Relaxed structures: TiAl(101) on KCl(110) (rock salt structure)

The metal film is strained to fit the substrate, and the learned potential PET-MAD placed it. DFT then relaxed the substrate's upper half and the film's two nearest planes, with the rest of the film rigid.

The interface (32 Al, 16 Cl, 16 K and 32 Ti atoms), relaxed in r2SCAN+rVV10:
96
Lattice="4.4089 6.2352 0 -13.2268 6.2352 0 0 0 27.5554" pbc="T T F"
K -2.206 3.114 5.544
K 2.203 3.114 5.544
Cl -11.02 6.231 5.5
Cl -6.611 6.231 5.5
Cl -2.202 6.231 5.5
Cl 2.207 6.231 5.5
K -6.615 9.35 5.544
K -2.206 9.35 5.544
K 0 0 7.645
Cl -4.409 3.118 7.645
Cl 0 3.118 7.645
K -8.818 6.235 7.645
K -4.409 6.235 7.645
K 0 6.235 7.645
Cl -8.818 9.353 7.645
Cl -4.409 9.353 7.645
Cl -11.052 6.229 9.802
Cl -6.635 6.373 9.793
K 2.199 3.112 9.883
K -6.655 3.266 9.877
Cl -2.16 6.326 9.891
K -6.482 9.408 9.94
Cl 2.178 6.287 9.987
K -2.417 3.252 10.172
K -8.818 6.305 11.945
K -4.431 6.632 11.933
K -8.763 12.199 12.031
K -0.073 6.752 12.152
Cl -4.887 3.715 12.264
Cl -4.248 9.603 12.269
Cl -7.899 9.131 12.732
Cl -11.123 8.253 12.89
Ti -5.581 4.295 14.91
Ti -9.43 8.274 14.945
Ti -3.981 9.763 14.887
Al -0.875 3.231 14.977
Ti -6.738 9.007 15.005
Al 1.897 4.16 15.118
Ti -12.131 7.506 15.116
Al -2.019 7.806 15.103
Al -3.622 2.375 15.152
Ti -2.839 5.128 15.223
Al -10.232 5.514 15.178
Al -7.505 6.237 15.153
Al -4.787 7.025 15.181
Al -8.575 11.121 15.223
Ti -0.079 5.925 15.327
Ti 2.739 6.763 15.259
Al -7.814 7.822 17.345
Al -5.064 8.607 17.346
Al -2.319 9.387 17.318
Al -0.058 0.09 17.446
Ti -2.015 2.029 17.447
Ti 0.757 2.828 17.363
Al -3.994 3.931 17.385
Al -1.213 4.718 17.439
Ti -8.629 5.073 17.443
Ti -5.884 5.859 17.434
Al -10.534 7.073 17.373
Ti -9.721 9.802 17.374
Ti -6.975 10.562 17.433
Al 1.591 5.54 17.458
Ti -3.134 6.657 17.468
Ti -0.385 7.455 17.482
Al -0.413 1.612 19.719
Ti -5.098 2.781 19.719
Ti -2.342 3.561 19.719
Ti 0.413 4.34 19.719
Al -7.027 4.73 19.719
Ti 3.169 5.12 19.719
Al -4.271 5.509 19.719
Ti -11.711 5.899 19.719
Al -1.516 6.289 19.719
Ti -8.956 6.678 19.719
Al 1.24 7.068 19.719
Ti -6.2 7.458 19.719
Ti -3.445 8.237 19.719
Al -10.885 8.627 19.719
Al -8.129 9.406 19.719
Al -5.373 10.186 19.719
Al -3.526 2.346 22.027
Al -0.77 3.126 22.027
Al 1.985 3.905 22.027
Ti -5.455 4.295 22.027
Ti -2.699 5.074 22.027
Al -10.139 5.464 22.027
Ti 0.056 5.853 22.027
Al -7.384 6.243 22.027
Ti 2.812 6.633 22.027
Al -4.628 7.023 22.027
Ti -12.068 7.412 22.027
Al -1.872 7.802 22.027
Ti -9.313 8.192 22.027
Ti -6.557 8.971 22.027
Ti -3.801 9.751 22.027
Al -8.486 10.92 22.027

The substrate's slab alone (16 Cl and 16 K atoms), relaxed in r2SCAN+rVV10:
32
Lattice="4.4089 6.2352 0 -13.2268 6.2352 0 0 0 27.5554" pbc="T T F"
K -2.206 3.114 5.544
K 2.203 3.114 5.544
Cl -11.02 6.231 5.5
Cl -6.611 6.231 5.5
Cl -2.202 6.231 5.5
Cl 2.207 6.231 5.5
K -6.615 9.35 5.544
K -2.206 9.35 5.544
K 0 0 7.645
Cl -4.409 3.118 7.645
Cl 0 3.118 7.645
K -8.818 6.235 7.645
K -4.409 6.235 7.645
K 0 6.235 7.645
Cl -8.818 9.353 7.645
Cl -4.409 9.353 7.645
K -6.612 3.119 9.931
K -2.206 3.121 9.928
K 2.204 3.122 9.93
Cl -11.021 6.239 9.91
Cl -6.613 6.236 9.912
Cl -2.206 6.237 9.909
Cl 2.203 6.241 9.91
K -6.608 9.355 9.928
K -0.004 0.007 11.993
Cl -4.406 3.115 12.045
Cl -0.006 3.131 12.046
K -8.815 6.238 12
K -4.405 6.232 12
K -0.002 6.225 12.003
Cl -8.812 9.363 12.033
Cl -4.407 9.355 12.046

The substrate's slab alone (16 Cl and 16 K atoms), relaxed in r2SCAN+rVV10:
32
Lattice="4.4089 6.2352 0 -13.2268 6.2352 0 0 0 27.5554" pbc="T T F"
K -2.206 3.114 5.544
K 2.203 3.114 5.544
Cl -11.02 6.231 5.5
Cl -6.611 6.231 5.5
Cl -2.202 6.231 5.5
Cl 2.207 6.231 5.5
K -6.615 9.35 5.544
K -2.206 9.35 5.544
K 0 0 7.645
Cl -4.409 3.118 7.645
Cl 0 3.118 7.645
K -8.818 6.235 7.645
K -4.409 6.235 7.645
K 0 6.235 7.645
Cl -8.818 9.353 7.645
Cl -4.409 9.353 7.645
K -6.613 3.118 9.85
K -2.204 3.118 9.85
K 2.204 3.118 9.85
Cl -11.022 6.235 9.85
Cl -6.613 6.235 9.85
Cl -2.204 6.235 9.85
Cl 2.204 6.235 9.85
K -6.613 9.353 9.85
K 0.001 0 11.95
K -8.817 6.235 11.95
K -4.408 6.235 11.95
K 0.001 6.235 11.95
Cl -4.411 3.113 11.988
Cl -0.002 3.113 11.988
Cl -8.82 9.348 11.988
Cl -4.411 9.348 11.988

The strained film alone (32 Al and 32 Ti atoms), relaxed in r2SCAN+rVV10:
64
Lattice="4.4089 6.2352 0 -13.2268 6.2352 0 0 0 27.5554" pbc="T T F"
Al -4.2 2.731 14.195
Al -1.445 3.51 14.195
Al 1.311 4.29 14.195
Al -10.814 5.849 14.195
Al -8.058 6.628 14.195
Al -5.302 7.408 14.195
Al -2.547 8.187 14.195
Al -9.16 11.305 14.195
Ti 0.472 1.543 14.324
Ti -6.141 4.661 14.324
Ti -3.386 5.44 14.324
Ti -0.63 6.22 14.324
Ti 2.125 6.999 14.324
Ti -9.999 8.558 14.324
Ti -7.244 9.337 14.324
Ti -4.488 10.117 14.324
Al -0.657 0.348 16.551
Ti -2.582 2.301 16.566
Ti 0.174 3.08 16.566
Al -7.271 3.465 16.551
Al -4.515 4.245 16.551
Al -1.759 5.024 16.551
Ti -9.195 5.418 16.566
Al 0.996 5.804 16.551
Ti -6.439 6.198 16.566
Ti -3.684 6.977 16.566
Al -11.128 7.362 16.551
Ti -0.928 7.756 16.566
Al -8.373 8.142 16.551
Al -5.617 8.921 16.551
Ti -10.297 10.094 16.566
Ti -7.542 10.874 16.566
Al -0.974 1.905 18.86
Al 1.781 2.684 18.86
Ti -5.659 3.074 18.86
Ti -2.903 3.853 18.86
Ti -0.148 4.633 18.86
Al -7.588 5.022 18.86
Ti 2.608 5.412 18.86
Al -4.832 5.802 18.86
Ti -12.272 6.192 18.86
Al -2.077 6.581 18.86
Ti -9.517 6.971 18.86
Al 0.679 7.361 18.86
Ti -6.761 7.75 18.86
Ti -4.006 8.53 18.86
Al -8.69 9.699 18.86
Al -5.934 10.478 18.86
Ti 0.598 1.47 21.168
Al -4.087 2.639 21.168
Al -1.331 3.418 21.168
Al 1.424 4.198 21.168
Ti -6.016 4.587 21.168
Ti -3.26 5.367 21.168
Al -10.7 5.756 21.168
Ti -0.505 6.146 21.168
Al -7.945 6.536 21.168
Ti 2.251 6.926 21.168
Al -5.189 7.315 21.168
Al -2.433 8.095 21.168
Ti -9.874 8.484 21.168
Ti -7.118 9.264 21.168
Ti -4.362 10.043 21.168
Al -9.047 11.212 21.168
